Relaxed point defects in SrLa2Ta2N6 (I4/mmm)

Each is one defect in a periodic cell, named by the atoms that it adds and removes. Nearby atoms may have rearranged, and its site needn't be the most stable one. Unless it was free, the lattice is the bulk crystal's, which may come from another functional.

Ta in place of one N atom (La18N53Sr9Ta19, charge +8), loosely relaxed in r2SCAN:
99
Lattice="12.2364 0 0 0 12.2364 0 6.1182 6.1182 10.1844" pbc="T T T"
Ta 12.235 2.054 0.885
N 4.199 2.036 1.477
N 10.822 3.491 1.523
N 10.833 12.847 1.514
N 1.398 3.506 1.571
N 1.386 12.851 1.56
N 6.121 4.086 1.849
N 3.987 5.987 1.77
N 8.238 6.005 1.799
N 12.225 6.166 1.776
N 6.105 8.154 1.824
N 12.231 10.155 1.773
N 3.988 10.322 1.765
N 8.241 10.307 1.798
N 8.035 2.039 1.878
N 6.122 12.226 1.868
Ta 6.085 6.056 2.059
Ta 6.083 10.251 2.062
Ta 6.063 2.038 2.167
Ta 2.451 2.051 2.234
Ta 2.029 6.182 2.158
Ta 10.195 6.2 2.182
N 2.087 8.147 2.202
Ta 2.033 10.102 2.157
Ta 10.197 10.108 2.182
Ta 9.879 2.043 2.336
N 10.149 8.155 2.31
La 7.973 8.153 3.733
La 12.225 4.091 3.795
La 8.037 4.192 3.799
La 4.2 8.152 3.756
La 12.267 8.151 3.772
La 8.041 12.119 3.797
La 12.236 12.229 3.783
La 4.141 4.136 3.865
La 4.135 12.174 3.856
N 10.196 5.766 4.016
N 14.274 5.859 4.011
N 6.106 6.098 3.987
N 6.107 10.203 3.987
N 14.271 10.446 4.008
N 10.198 10.551 4.014
N 5.911 14.286 4.062
N 14.528 14.262 4.147
N 10.465 14.276 4.165
N 8.182 3.998 6.124
N 12.296 8.146 6.137
N 8.182 12.315 6.122
N 3.993 4.104 6.171
N 12.307 4.099 6.212
N 7.834 8.155 6.224
N 3.995 12.206 6.166
N 12.304 12.221 6.206
N 4.316 8.156 6.256
La 6.103 6.084 6.508
La 6.098 10.228 6.503
La 6.103 14.279 6.514
La 10.259 14.277 6.533
La 14.26 14.278 6.528
La 10.201 6.062 6.558
La 14.279 6.084 6.566
La 14.279 10.231 6.563
La 10.203 10.257 6.557
Ta 12.237 8.155 8.042
Ta 8.19 12.287 8.023
Ta 8.189 16.263 8.025
Ta 8.161 8.157 8.118
Ta 12.254 12.237 8.11
Ta 16.271 12.263 8.066
Ta 12.255 16.316 8.115
Ta 16.272 16.288 8.071
N 10.133 8.161 8.179
Ta 16.301 8.157 8.169
N 6.112 12.367 8.208
N 6.114 16.185 8.211
N 8.089 6.089 8.302
N 14.337 8.154 8.308
N 8.084 10.226 8.298
N 10.207 12.192 8.334
N 10.205 16.358 8.332
N 16.398 6.099 8.362
N 12.232 6.156 8.409
N 12.236 10.159 8.394
N 16.393 10.214 8.364
N 14.272 12.181 8.43
N 12.234 14.276 8.421
N 16.257 14.275 8.445
N 14.272 16.373 8.437
N 8.203 14.275 8.482
N 6.138 8.159 9.171
Sr 6.135 10.727 9.909
Sr 6.137 17.832 9.914
Sr 10.202 6.116 10.086
Sr 14.271 6.146 10.144
Sr 10.209 10.198 10.083
Sr 14.271 10.169 10.142
Sr 6.118 14.276 10.073
Sr 10.219 14.272 10.139
Sr 14.231 14.273 10.148

Ta in place of one N atom (La18N53Sr9Ta19, charge +3, atomic moments summing to 0.4 μB), loosely relaxed in r2SCAN:
99
Lattice="12.2364 0 0 0 12.2364 0 6.1182 6.1182 10.1844" pbc="T T T"
Sr 4.09 4.066 0.047
Sr 8.175 4.06 0.035
Sr 4.091 8.165 0.042
Sr 8.177 8.174 0.035
Sr 4.073 12.236 0.029
Sr 8.219 12.234 0.01
Sr 12.213 12.233 0.012
N 4.08 2.069 1.716
N 6.143 4.093 1.737
N 6.146 8.143 1.743
N 4.078 10.166 1.717
N 10.222 12.24 1.695
N 2.019 4.096 1.81
N 4.081 6.12 1.75
N 8.198 6.117 1.784
N 2.019 8.144 1.796
N 2.038 12.237 1.843
N 6.081 12.239 1.825
N 8.171 2.036 1.885
N 12.215 6.119 1.895
N 8.175 10.207 1.894
N 12.239 2.033 1.988
Ta 6.119 6.114 2.033
N 12.238 10.206 1.955
Ta 2.089 2.082 2.099
Ta 6.091 2.089 2.055
N 10.208 4.013 2.14
Ta 2.065 6.121 2.109
N 10.204 8.226 2.124
Ta 6.084 10.141 2.05
Ta 2.086 10.151 2.096
Ta 10.196 6.12 2.245
Ta 10.196 1.948 2.273
Ta 10.202 10.285 2.268
La 7.888 12.225 3.496
La 12.489 12.237 3.537
La 4.111 12.24 3.641
La 4.113 4.088 3.683
La 8.083 4.116 3.68
La 12.306 4.118 3.668
La 4.11 8.135 3.682
La 8.078 8.121 3.675
La 12.311 8.116 3.673
N 6.14 6.116 3.971
N 14.335 6.134 4.026
N 6.033 10.091 3.966
N 14.405 10.164 4.014
N 14.423 14.303 4.016
N 6.028 14.392 3.971
N 10.131 6.134 4.139
N 10.199 10.702 4.203
N 10.181 13.773 4.206
Ta 10.15 12.236 5.547
N 4.476 12.236 6.047
N 7.995 12.22 5.985
N 4.116 4.088 6.183
N 8.089 4.164 6.225
N 12.311 4.193 6.239
N 12.302 8.042 6.233
N 4.148 8.148 6.185
N 8.068 8.082 6.233
La 6.125 10.168 6.442
La 6.127 14.301 6.446
La 6.116 6.115 6.491
La 14.322 6.121 6.522
La 14.313 10.051 6.506
La 14.309 14.414 6.503
La 10.2 6.12 6.6
La 10.219 9.764 6.749
La 10.228 14.714 6.751
N 10.218 12.237 7.63
N 14.224 12.235 7.629
Ta 8.141 12.233 7.922
Ta 12.254 12.237 7.913
Ta 16.377 12.234 7.915
Ta 16.357 8.153 8.103
Ta 8.094 16.347 8.149
Ta 16.353 16.313 8.101
Ta 8.087 8.125 8.158
Ta 12.327 8.093 8.163
Ta 12.327 16.381 8.17
N 12.206 10.224 8.326
N 6.153 12.236 8.338
N 12.209 14.244 8.323
N 16.337 6.115 8.351
N 10.202 8.076 8.393
N 14.317 8.161 8.435
N 8.233 10.224 8.381
N 16.256 10.247 8.352
N 8.231 14.246 8.366
N 16.261 14.229 8.356
N 14.315 16.312 8.445
N 10.207 16.395 8.405
N 8.093 6.118 8.461
N 12.281 6.121 8.522
N 6.102 8.214 8.514
N 6.108 16.266 8.48
Sr 18.348 10.248 10.179
Sr 18.347 14.228 10.178

Ta in place of one N atom (La18N53Sr9Ta19, charge +5, atomic moments summing to 0.5 μB), loosely relaxed in r2SCAN:
99
Lattice="12.2364 0 0 0 12.2364 0 6.1182 6.1182 10.1844" pbc="T T T"
Sr 4.08 4.07 0.033
Sr 8.205 4.086 0.037
Sr 12.226 4.131 0.014
Sr 0.011 8.093 0.005
Sr 8.18 8.142 0.031
Sr 4.07 12.236 0.034
Sr 12.217 12.235 0.039
Sr 4.089 8.163 0.063
N 4.066 2.072 1.714
N 6.142 4.094 1.681
N 4.076 6.111 1.746
N 6.138 8.13 1.742
N 4.064 10.16 1.727
N 10.197 12.236 1.724
N 2.002 4.088 1.783
N 8.194 6.12 1.798
N 2.014 8.144 1.838
N 6.06 12.235 1.831
N 8.159 2.034 1.88
N 12.213 6.125 1.919
N 8.174 10.185 1.918
N 2.037 12.236 1.853
N 12.224 2.015 1.984
Ta 6.062 2.126 2.039
N 10.207 4.008 2.006
Ta 6.113 6.099 2.031
N 12.215 10.204 2.006
Ta 2.083 2.089 2.102
Ta 2.066 6.107 2.111
Ta 6.051 10.11 2.051
Ta 2.079 10.157 2.121
Ta 10.193 1.973 2.225
N 10.201 8.223 2.226
Ta 10.187 6.097 2.25
Ta 10.201 10.287 2.289
La 7.813 12.223 3.373
La 4.096 12.238 3.642
La 12.502 12.26 3.556
La 4.093 4.097 3.702
La 8.091 4.114 3.692
La 12.29 4.115 3.683
La 4.089 8.13 3.694
La 8.062 8.096 3.656
La 12.325 8.099 3.663
N 6.114 6.086 3.97
N 14.357 6.092 4.031
N 6.014 10.078 3.963
N 14.38 10.196 4.037
N 14.385 14.303 4.022
N 6.012 14.425 3.952
N 10.123 5.975 4.137
N 10.189 13.962 4.214
N 10.201 10.714 4.265
Ta 9.918 12.342 5.345
N 7.989 12.307 5.927
N 4.423 12.276 6.071
N 4.143 4.067 6.206
N 4.157 8.13 6.189
N 8.12 8.085 6.237
N 8.089 4.122 6.261
N 12.318 4.211 6.268
N 12.277 7.992 6.252
La 6.105 10.17 6.447
La 6.1 14.32 6.419
La 6.132 6.111 6.495
La 14.327 6.109 6.508
La 14.344 10.085 6.54
La 14.334 14.396 6.525
La 10.199 6.112 6.599
La 10.241 9.73 6.683
La 10.242 14.768 6.75
N 10.286 12.214 7.327
N 14.256 12.239 7.796
Ta 16.362 12.244 7.943
Ta 8.129 12.26 7.929
Ta 12.255 12.24 7.965
Ta 16.365 8.154 8.104
Ta 16.362 16.311 8.125
Ta 8.101 8.128 8.16
Ta 12.323 8.07 8.168
N 12.193 10.237 8.232
Ta 8.083 16.363 8.184
Ta 12.345 16.4 8.189
N 8.306 10.244 8.325
N 16.312 10.243 8.33
N 6.207 12.222 8.312
N 12.189 14.237 8.292
N 16.367 6.11 8.369
N 10.222 8.067 8.417
N 14.328 8.179 8.429
N 8.321 14.207 8.408
N 16.315 14.226 8.4
N 10.224 16.403 8.417
N 8.105 6.115 8.457
N 6.126 8.223 8.502
N 6.127 16.236 8.531
N 14.334 16.284 8.465
N 12.318 6.116 8.561
Sr 14.356 6.119 10.18

Ta in place of one Sr atom (La18N54Sr8Ta19, charge +3), loosely relaxed in r2SCAN:
99
Lattice="12.2364 0 0 0 12.2364 0 6.1182 6.1182 10.1844" pbc="T T T"
Sr 4.072 8.153 0.011
Sr 8.166 8.152 0.008
Sr 12.236 8.181 0.037
Sr 4.089 12.224 0.041
Sr 8.141 12.224 0.041
N 12.248 1.554 1.211
N 10.304 4.008 1.635
N 1.938 4.01 1.655
N 6.127 4.035 1.701
N 8.135 10.146 1.748
N 4.071 6.016 1.773
N 8.174 6.022 1.763
N 12.24 6.09 1.826
N 2.056 8.1 1.79
N 6.125 8.09 1.774
N 10.192 8.097 1.797
N 4.109 10.143 1.763
N 4.049 2.034 1.895
N 8.198 2.025 1.882
N 6.121 12.235 1.892
Ta 2.041 2.026 2.042
Ta 10.193 2.027 2.041
Ta 6.12 6.085 2.046
N 2.126 12.17 2.047
Ta 6.119 2.052 2.126
Ta 2.032 6.079 2.07
Ta 10.204 6.071 2.063
N 12.24 10.147 2.1
Ta 6.117 10.155 2.107
N 10.131 12.174 2.059
Ta 2.056 10.158 2.18
Ta 10.175 10.159 2.171
La 4.09 4.083 3.647
La 8.157 4.077 3.644
La 4.072 8.116 3.642
La 8.161 8.121 3.649
La 12.234 8.102 3.627
La 4.09 12.199 3.624
La 8.141 12.198 3.624
La 12.241 12.253 3.568
La 12.228 4.113 3.7
N 10.417 14.418 3.945
N 14.052 14.413 3.946
N 6.126 6.014 3.962
N 10.166 5.995 3.989
N 14.303 6.008 3.995
N 6.124 10.111 4.03
N 6.13 14.414 4.027
N 9.972 10.013 4.071
N 14.493 10.009 4.079
N 12.214 8.066 6.133
N 12.229 12.222 6.114
N 4.099 12.432 6.113
N 8.135 12.411 6.114
N 12.23 4.223 6.16
N 4.117 7.893 6.174
N 8.126 7.913 6.179
N 7.995 4.246 6.273
N 4.242 4.251 6.278
La 6.12 6.118 6.341
La 10.202 6.11 6.439
La 14.266 6.107 6.444
La 6.121 10.214 6.483
La 10.213 10.216 6.481
La 14.251 10.222 6.489
La 6.121 14.331 6.46
La 10.194 14.337 6.511
La 14.268 14.333 6.508
Ta 12.23 8.135 8.04
Ta 8.14 12.292 8.01
Ta 12.232 12.253 8.017
Ta 16.33 12.297 8.008
Ta 8.219 8.174 8.065
Ta 16.254 8.171 8.057
N 16.35 10.199 8.132
Ta 12.238 16.378 8.066
N 8.123 10.203 8.156
Ta 8.117 16.36 8.191
Ta 16.354 16.364 8.196
N 10.181 8.142 8.34
N 14.289 8.139 8.313
N 12.235 10.204 8.3
N 6.116 12.262 8.327
N 10.176 12.294 8.313
N 14.294 12.291 8.306
N 12.232 14.335 8.271
N 10.147 16.43 8.328
N 14.32 16.431 8.329
N 12.233 6.153 8.436
N 8.077 14.373 8.356
N 16.388 14.373 8.358
N 6.118 8.081 8.48
N 7.975 6.24 8.844
N 6.115 16.615 8.844
N 16.494 6.241 8.855
Ta 6.121 6.473 9.698
Sr 6.123 10.189 10.134
Sr 10.203 10.202 10.16
Sr 14.272 10.201 10.159

Ta in place of one La atom (La17N54Sr9Ta19, charge +2), loosely relaxed in r2SCAN:
99
Lattice="12.2364 0 0 0 12.2364 0 6.1182 6.1182 10.1844" pbc="T T T"
N 6.12 4.069 1.646
N 4.076 6.116 1.648
N 8.167 6.116 1.645
N 6.121 8.161 1.65
N 1.974 4.055 1.74
N 10.269 4.053 1.743
N 8.183 10.263 1.741
N 4.061 1.967 1.762
N 8.185 1.967 1.756
N 1.971 8.179 1.755
N 10.272 8.176 1.758
N 4.058 10.263 1.755
N 12.239 6.114 1.937
N 6.122 12.234 1.938
Ta 6.122 6.115 1.977
Ta 6.12 2.063 2.08
Ta 2.066 6.114 2.075
Ta 10.174 6.117 2.077
Ta 6.123 10.17 2.076
Ta 2.121 2.124 2.313
Ta 10.118 2.121 2.308
Ta 2.125 10.112 2.319
Ta 10.113 10.114 2.315
N 12.24 1.867 2.422
N 12.237 10.362 2.449
N 1.877 12.235 2.449
N 10.368 12.233 2.435
Ta 12.24 12.234 3.361
La 4.163 4.161 3.727
La 8.081 4.157 3.721
La 12.235 4.157 3.698
La 4.16 8.075 3.717
La 8.084 8.077 3.718
La 12.241 8.072 3.694
La 4.163 12.227 3.694
La 8.08 12.23 3.695
N 6.124 6.117 3.911
N 10.074 6.11 3.984
N 14.402 6.112 3.981
N 6.127 10.071 3.983
N 6.121 14.4 3.986
N 9.774 9.798 4.13
N 14.689 9.781 4.132
N 9.804 14.695 4.125
N 14.671 14.703 4.128
N 12.232 12.238 5.465
N 12.234 4.358 6.12
N 12.227 7.877 6.119
N 4.357 12.247 6.118
N 7.882 12.246 6.119
N 4.242 4.231 6.238
N 7.995 4.236 6.238
N 4.237 7.998 6.233
N 8.005 7.99 6.234
La 6.118 6.118 6.492
La 10.179 6.113 6.507
La 14.296 6.116 6.503
La 10.087 10.088 6.496
La 14.381 10.088 6.495
La 6.12 10.179 6.509
La 6.118 14.293 6.508
La 10.085 14.389 6.496
La 14.383 14.384 6.494
Ta 12.237 12.235 7.523
Ta 12.234 8.129 8.003
N 12.233 10.228 7.951
Ta 8.131 12.237 8.003
N 10.225 12.238 7.955
N 14.243 12.238 7.953
Ta 16.342 12.238 8
N 12.233 14.247 7.954
Ta 12.234 16.342 8.003
Ta 8.122 8.118 8.141
Ta 16.352 8.12 8.138
Ta 8.119 16.352 8.145
Ta 16.354 16.351 8.145
N 10.192 8.167 8.317
N 14.275 8.167 8.303
N 8.16 10.195 8.3
N 16.304 10.196 8.299
N 8.161 14.279 8.314
N 16.303 14.28 8.319
N 10.192 16.311 8.312
N 14.276 16.312 8.304
N 12.234 6.12 8.478
N 6.116 12.237 8.475
N 8.155 6.119 8.609
N 16.309 6.12 8.6
N 6.116 8.161 8.596
N 6.117 16.317 8.612
Sr 10.252 6.118 10.149
Sr 14.218 6.119 10.149
Sr 10.181 10.178 10.148
Sr 6.118 10.252 10.147
Sr 6.119 14.219 10.147
Sr 10.18 14.291 10.148
Sr 14.294 14.292 10.149
Sr 6.112 6.128 10.166
Sr 14.295 10.177 10.152

La in place of one Sr atom (La41N120Sr19Ta40, charge +1), relaxed in r2SCAN:
220
Lattice="-10.197 -6.1182 -10.1844 -10.197 6.1182 10.1844 0 16.3151 0" pbc="T T T"
La -10.195 10.196 -10.183
N -10.196 -4.106 -8.467
N -10.196 8.182 -8.462
N -10.196 -0.005 -8.361
N -10.196 4.083 -8.358
Ta -12.232 -4.084 -8.079
Ta -8.16 -4.083 -8.08
Ta -12.233 0.001 -8.054
Ta -8.16 0.001 -8.054
Ta -12.235 4.077 -8.054
Ta -8.158 4.077 -8.054
Ta -12.233 8.161 -8.079
Ta -8.16 8.161 -8.08
La -10.195 -2.047 -6.529
La -10.196 2.039 -6.524
La -10.197 6.125 -6.529
La -10.197 10.197 -6.495
N -12.187 8.211 -6.166
N -8.203 8.207 -6.166
N -12.176 12.178 -6.167
N -8.212 12.184 -6.167
N -12.231 0 -6.144
N -8.161 -0.002 -6.144
N -12.231 4.078 -6.144
N -8.162 4.08 -6.144
N -14.264 -2.049 -4.045
N -10.196 -2.044 -4.042
N -6.127 -2.048 -4.044
N -14.273 2.037 -4.04
N -10.195 2.039 -4.036
N -6.117 2.036 -4.039
N -14.27 6.124 -4.042
N -10.196 6.123 -4.042
N -6.121 6.124 -4.041
N -14.276 10.2 -4.042
N -10.194 10.194 -4.03
N -6.117 10.199 -4.042
La -16.318 -0.002 -3.654
La -12.233 -0.002 -3.657
La -8.157 -0.002 -3.657
La -4.074 -0.004 -3.653
La -16.311 4.078 -3.65
La -12.233 4.079 -3.656
La -8.156 4.078 -3.656
La -4.079 4.078 -3.651
La -16.313 8.157 -3.657
La -12.23 8.16 -3.659
La -8.16 8.16 -3.66
La -4.077 8.155 -3.657
La -16.311 12.232 -3.651
La -12.229 12.229 -3.661
La -8.16 12.228 -3.661
La -4.079 12.233 -3.65
Ta -14.271 2.037 -2.13
Ta -10.195 2.038 -2.124
Ta -6.119 2.037 -2.129
Ta -14.272 6.119 -2.13
Ta -10.195 6.117 -2.128
Ta -6.118 6.119 -2.129
Ta -14.275 10.196 -2.129
Ta -10.194 10.195 -2.118
Ta -6.115 10.195 -2.129
Ta -14.268 14.272 -2.134
Ta -10.195 14.274 -2.128
Ta -6.121 14.272 -2.133
N -14.278 -0.003 -1.835
N -10.196 -0.003 -1.828
N -6.114 -0.004 -1.834
N -16.32 2.032 -1.834
N -12.236 2.037 -1.823
N -8.155 2.037 -1.823
N -4.071 2.032 -1.833
N -18.359 4.069 -1.84
N -14.28 4.076 -1.83
N -10.196 4.079 -1.828
N -6.111 4.076 -1.83
N -2.033 4.069 -1.837
N -16.316 6.113 -1.826
N -12.236 6.118 -1.825
N -8.155 6.118 -1.826
N -4.075 6.112 -1.826
N -18.356 8.156 -1.83
N -14.278 8.158 -1.829
N -10.196 8.156 -1.825
N -6.113 8.157 -1.829
N -2.036 8.156 -1.83
N -16.317 10.2 -1.823
N -12.237 10.196 -1.827
N -8.154 10.196 -1.824
N -4.074 10.2 -1.824
N -18.359 12.243 -1.839
N -14.279 12.236 -1.825
N -10.196 12.235 -1.828
N -6.113 12.236 -1.826
N -2.033 12.243 -1.838
N -16.32 14.28 -1.841
N -12.235 14.272 -1.825
N -8.156 14.272 -1.826
N -4.071 14.279 -1.839
N -18.377 -0.001 -1.725
N -2.016 -0.001 -1.726
Sr -12.235 -0.001 0.001
Sr -8.157 -0.001 0.001
Sr -4.089 -0.001 0
Sr -16.31 4.082 -0.001
Sr -12.237 4.077 -0.001
Sr -8.155 4.077 -0.001
Sr -4.081 4.081 -0.001
Sr 0.001 4.086 0
Sr -16.316 8.156 0.001
Sr -12.238 8.157 0.001
Sr -8.154 8.157 0
Sr -4.076 8.157 0
Sr 0.001 8.157 0.001
Sr -16.309 12.232 0.001
Sr -12.237 12.236 0.002
Sr -8.154 12.236 0.002
Sr -4.082 12.231 0.001
Sr 0.002 12.226 0
Sr -16.302 16.313 0
N -18.376 16.314 1.724
N -2.014 16.314 1.72
N -16.321 2.034 1.842
N -12.236 2.042 1.827
N -8.157 2.041 1.827
N -4.071 2.033 1.846
N -18.359 4.07 1.84
N -14.28 4.077 1.827
N -10.196 4.078 1.829
N -6.112 4.076 1.826
N -2.032 4.069 1.843
N -16.318 6.113 1.825
N -12.238 6.117 1.827
N -8.155 6.116 1.827
N -4.074 6.112 1.824
N -18.355 8.157 1.831
N -14.279 8.156 1.83
N -10.196 8.157 1.828
N -6.113 8.155 1.829
N -2.036 8.157 1.831
N -16.317 10.201 1.826
N -12.237 10.195 1.827
N -8.156 10.195 1.827
N -4.076 10.201 1.827
N -18.358 12.244 1.84
N -14.28 12.237 1.831
N -10.196 12.234 1.829
N -6.111 12.237 1.832
N -2.033 12.244 1.841
N -16.321 14.281 1.836
N -12.237 14.276 1.824
N -8.156 14.276 1.824
N -4.071 14.281 1.837
N -14.278 16.316 1.834
N -10.196 16.316 1.829
N -6.113 16.316 1.834
Ta -14.271 2.04 2.134
Ta -10.197 2.039 2.13
Ta -6.123 2.04 2.135
Ta -14.277 6.118 2.13
Ta -10.197 6.118 2.121
Ta -6.117 6.118 2.13
Ta -14.275 10.195 2.131
Ta -10.197 10.196 2.13
Ta -6.119 10.194 2.131
Ta -14.273 14.277 2.13
Ta -10.197 14.275 2.125
Ta -6.121 14.277 2.131
La -4.082 4.082 3.649
La -16.314 4.079 3.651
La -12.232 4.084 3.662
La -8.161 4.085 3.662
La -16.314 8.158 3.658
La -12.233 8.153 3.661
La -8.162 8.153 3.66
La -4.079 8.156 3.658
La -16.314 12.236 3.651
La -12.235 12.235 3.657
La -8.159 12.235 3.657
La -4.08 12.234 3.651
La -16.319 16.315 3.654
La -12.235 16.316 3.658
La -8.158 16.315 3.658
La -4.073 16.314 3.655
N -14.277 6.113 4.044
N -10.197 6.117 4.033
N -6.114 6.113 4.043
N -14.271 10.19 4.043
N -10.196 10.191 4.043
N -6.121 10.19 4.043
N -14.274 14.278 4.04
N -10.197 14.275 4.037
N -6.118 14.277 4.041
N -14.266 18.36 4.045
N -10.196 18.358 4.043
N -6.129 18.36 4.046
N -12.232 12.233 6.145
N -8.16 12.234 6.145
N -12.23 16.315 6.145
N -8.161 16.315 6.145
N -12.185 4.128 6.167
N -8.207 4.129 6.167
N -12.191 8.106 6.167
N -8.202 8.105 6.166
La -10.195 6.114 6.499
La -10.196 10.188 6.53
La -10.195 14.274 6.525
La -10.195 18.36 6.531
Ta -12.233 8.152 8.08
Ta -8.158 8.152 8.079
Ta -12.233 12.236 8.055
Ta -8.157 12.236 8.055
Ta -12.232 16.312 8.055
Ta -8.158 16.312 8.055
Ta -12.232 20.396 8.08
Ta -8.158 20.396 8.079
N -10.196 12.23 8.359
N -10.196 16.318 8.361
N -10.196 8.131 8.457
N -10.196 20.418 8.461
